Relaxed structures: amorphous C92B8 at 2.444 g/cm³

A learned potential made each cell by melting and quenching, and DFT then relaxed it at 0 K.

A cell of the glass, at a fixed density (8 B and 92 C atoms), relaxed in r2SCAN+rVV10:
100
Lattice="9.3199 0 0 0 9.3199 0 0 0 9.3199" pbc="T T T"
C 6.377 0.647 0.142
C 3.715 8.122 0.139
C 6.435 6.234 0.23
C 3.048 0.03 0.345
C 5.442 3.037 0.432
C 1.805 5.096 0.488
B 1.142 6.415 0.52
C 7.734 3.673 0.572
C 6.776 8.7 0.613
C 2.321 2.864 1.044
C 5.047 6.108 0.954
C 6.299 1.804 1.057
C 4.285 7.304 1.137
B 0.428 7.852 1.279
C 7.596 2.555 1.435
C 1.627 4.02 1.432
C 8.117 4.791 1.384
C 7.422 5.962 1.356
C 3.015 0.558 1.663
C 5.099 3.714 1.717
C 4.755 5.066 1.885
C 2.539 1.863 2.003
B 7.158 8.46 2.17
B 1.663 8.591 2.283
C 5.725 1.525 2.447
C 3.851 7.669 2.433
C 0.89 3.936 2.643
C 7.43 6.827 2.558
C 8.628 7.841 2.567
C 8.066 2.887 2.713
C 8.736 4.258 2.676
C 3.408 8.982 2.706
C 5.233 2.811 2.822
C 4.039 5.387 3.093
C 6.44 0.403 3.171
C 2.316 2.154 3.412
C 3.685 6.707 3.449
C 1.412 3.208 3.72
C 1.265 8.518 3.73
C 0.089 7.871 3.835
C 8.412 4.96 3.938
C 7.628 6.066 3.855
C 7.408 0.956 4.08
C 7.907 2.319 4.062
C 4.893 3.391 4.096
C 3.962 4.453 4.13
C 3.448 0.033 4.183
C 5.94 8.642 4.329
C 2.976 1.42 4.439
C 2.86 7.006 4.571
C 2.302 8.392 4.807
C 4.724 8.973 4.896
C 7.943 0.112 5.056
B 9.128 2.198 5.143
C 7.065 3.048 5.147
C 9.218 7.113 5.141
C 7.127 8.238 5.051
C 0.885 3.356 5.157
C 5.734 3.373 5.197
C 2.244 5.891 5.178
C 7.701 6.813 5.176
C 0.019 4.669 5.262
C 3.296 4.8 5.343
C 0.839 5.907 5.299
C 9.039 0.787 5.718
C 3.139 1.906 5.741
C 4.796 0.12 6.222
B 2.135 2.992 6.255
C 7.397 5.829 6.305
C 1.674 8.538 6.347
C 0.788 0.437 6.545
C 7.605 3.35 6.471
C 5.397 4.032 6.522
C 8.373 4.652 6.46
C 4.091 1.279 6.604
C 3.867 4.379 6.575
B 0.497 7.485 6.557
C 6.089 5.479 6.954
C 5.224 6.626 7.194
C 5.691 9.074 7.288
C 6.561 3.307 7.412
C 8.226 5.71 7.614
C 3.929 6.482 7.606
C 2.5 8.542 7.581
C 3.347 5.173 7.704
C 5.957 7.799 7.749
B 1.319 1.251 7.8
C 1.938 2.632 7.795
C 4.689 1.726 7.877
C 9.197 6.857 7.888
C 5.775 0.8 8.211
C 3.342 7.647 8.173
C 6.821 5.302 8.388
C 2.23 0.284 8.514
C 4.303 2.627 8.831
C 6.723 3.833 8.808
C 2.664 4.622 8.771
C 2.856 3.087 8.932
C 6.508 7.642 9.039
C 0.188 7.385 9.179

A cell of the glass, at a fixed density (8 B and 92 C atoms), relaxed in r2SCAN+rVV10:
100
Lattice="9.3199 0 0 0 9.3199 0 0 0 9.3199" pbc="T T T"
B 0.221 1.485 0.043
B 9.006 4.003 0.263
C 6.759 4.669 0.338
C 5.948 6.935 0.435
C 6.362 3.316 0.491
C 2.813 4.727 0.759
C 4.517 9.019 0.756
C 5.635 0.621 0.891
C 2.993 2.279 0.977
C 6.033 5.582 1.079
C 1.938 5.919 1.089
B 5.615 8.037 1.523
C 3.289 9.227 1.521
C 0.176 1.543 1.595
C 2.789 3.563 1.553
C 5.932 2.846 1.752
C 0.074 4.105 1.772
C 2.848 1.161 1.854
C 5.745 1.486 2
B 0.548 5.634 1.963
C 2.792 6.699 2.073
B 0.905 8.319 2.245
C 0.367 2.852 2.253
C 5.525 5.125 2.299
C 9.23 7.081 2.348
C 2.624 8.144 2.324
C 0.79 0.535 2.353
C 5.604 3.778 2.73
C 6.723 8.105 2.786
C 2.402 3.676 2.941
C 3.431 5.91 2.998
C 7.916 7.165 2.974
C 5.295 7.497 2.979
C 1.985 1.237 3.099
C 4.908 6.092 3.225
C 5.664 1.029 3.349
C 1.443 2.623 3.379
C 6.597 9.288 3.629
C 2.709 4.806 3.651
C 3.239 8.629 3.659
C 5.09 3.288 4
C 4.47 8.139 4.017
C 7.754 6.344 4.151
C 4.969 1.904 4.269
C 2.718 0.537 4.364
C 5.271 5.683 4.603
C 7.339 0.105 4.839
C 8.851 0.196 4.823
C 0.89 2.631 4.759
C 6.721 5.723 4.832
C 4.834 4.314 4.915
C 0.534 8.54 4.883
B 1.97 5.022 5.01
C 8.92 6.12 4.955
C 0.627 7.061 5.013
C 4.028 1.24 5.274
C 9.281 1.591 5.258
C 1.803 9.158 5.301
C 4.778 7.953 5.421
C 1.118 3.804 5.463
C 1.764 6.47 5.644
C 4.812 6.582 5.746
C 7.2 4.925 5.923
C 6.61 0.486 5.951
C 8.628 5.108 5.979
B 4.932 0.035 6.141
C 4.87 4.265 6.379
C 8.743 1.785 6.512
C 3.63 2.005 6.512
C 0.112 4.094 6.462
C 6.404 3.987 6.559
C 2.093 8.656 6.622
C 4.512 5.711 6.802
C 2.126 7.257 6.752
C 7.426 1.21 6.95
C 4.048 3.209 6.974
B 6.804 2.703 7.325
C 9.124 2.947 7.312
C 4.229 9.312 7.624
C 1.946 0.325 7.72
C 3.2 1.184 7.791
C 2.485 6.637 8.032
C 3.866 5.988 8.135
C 7.19 0.422 8.204
C 3.684 3.425 8.336
C 0.796 0.287 8.472
C 9.254 8.413 8.458
C 7.799 8.525 8.548
C 9.316 2.837 8.679
C 4.435 8.425 8.671
C 6.432 2.451 8.768
C 4.77 7.055 8.786
C 3.276 2.221 8.918
C 3.568 4.696 8.911
C 0.273 7.135 8.853
C 6.313 1.069 9.032
C 8.335 6.435 9.114
C 1.613 6.606 9.073
C 7.263 7.357 9.103
C 8.033 5.099 9.188

A cell of the glass, at a fixed density (8 B and 92 C atoms), relaxed in r2SCAN+rVV10:
100
Lattice="9.3199 0 0 0 9.3199 0 0 0 9.3199" pbc="T T T"
C 5.836 7.37 0.016
C 7.82 8.774 0.007
B 1.354 4.792 0.116
B 5.412 5.029 0.277
B 4.934 2.649 0.438
C 8.196 4.525 0.416
C 2.754 4.232 0.479
C 0.186 4.234 0.824
C 6.802 8.18 0.929
C 7.369 3.607 1.063
C 5.942 3.727 1.068
B 5.826 0.047 1.201
C 3.932 2.378 1.67
B 3.588 0.886 1.841
C 2.195 0.38 1.897
C 1.214 1.423 1.879
C 2.826 3.551 1.885
C 9.292 0.829 2.12
C 7.381 7.404 2.104
C 0.203 3.733 2.201
C 1.593 8.441 2.183
C 0.184 8.725 2.23
C 4.738 9.295 2.201
C 8.044 3.044 2.331
C 8.783 7.558 2.392
C 1.473 2.838 2.452
C 1.796 7.012 2.488
C 0.421 6.451 2.613
C 5.664 3.663 2.702
C 8.311 1.631 2.78
C 9.211 5.178 2.829
C 2.991 6.299 2.77
C 6.76 6.399 2.826
C 4.756 2.482 2.896
C 4.832 4.836 2.894
C 5.347 6.111 2.857
C 4.241 6.98 2.947
C 3.332 4.751 2.984
B 7.691 5.24 3.149
C 4.336 8.39 3.237
C 7.087 3.808 3.335
C 1.5 2.545 3.993
C 8.106 1.296 4.103
C 4.15 2.075 4.053
C 3.205 0.949 4.269
C 3.585 8.883 4.306
C 1.827 1.178 4.484
C 3.101 4.328 4.531
C 8.88 0.318 4.835
C 7.144 3.361 4.753
C 0.974 0.134 4.852
C 7.117 1.901 4.933
C 1.829 3.551 4.86
C 4.062 3.165 4.995
C 2.889 7.978 5.214
C 1.51 8.227 5.446
C 8.106 8.821 5.595
C 3.66 6.849 5.688
C 3.191 5.366 5.759
C 6.38 1.178 5.884
C 7.243 4.083 5.903
C 6.707 9.077 5.871
C 8.563 7.509 5.99
C 7.329 6.806 6.132
C 4.996 6.942 6.113
C 6.196 7.764 6.103
C 4.673 3.279 6.178
C 1.357 3.881 6.198
C 6.815 5.47 6.168
C 0.635 7.308 6.154
C 5.461 5.616 6.413
C 1.92 5.111 6.471
C 4.379 4.656 6.672
B 5.728 2.283 6.993
C 7.23 3.136 7.038
C 0.58 3.004 7.148
B 1.291 6.273 7.195
C 8.476 2.666 7.44
C 1.377 1.979 7.778
C 2.766 2.044 8.123
C 3.925 4.433 8.058
C 0.49 0.942 8.229
C 8.486 1.447 8.204
C 3.75 1.019 8.363
C 5.133 1.667 8.461
C 2.124 8.412 8.521
C 0.796 8.943 8.525
C 3.214 3.385 8.569
C 2.177 7.01 8.633
C 3.487 8.947 8.586
C 0.989 6.118 8.769
C 7.48 0.75 8.896
C 8.962 8.109 8.896
C 3.515 6.65 8.984
C 8.977 6.694 8.992
C 4.389 7.737 8.973
C 6.408 6.092 9.126
C 7.844 5.819 9.189
C 6.096 0.945 9.279
C 3.893 5.277 9.307
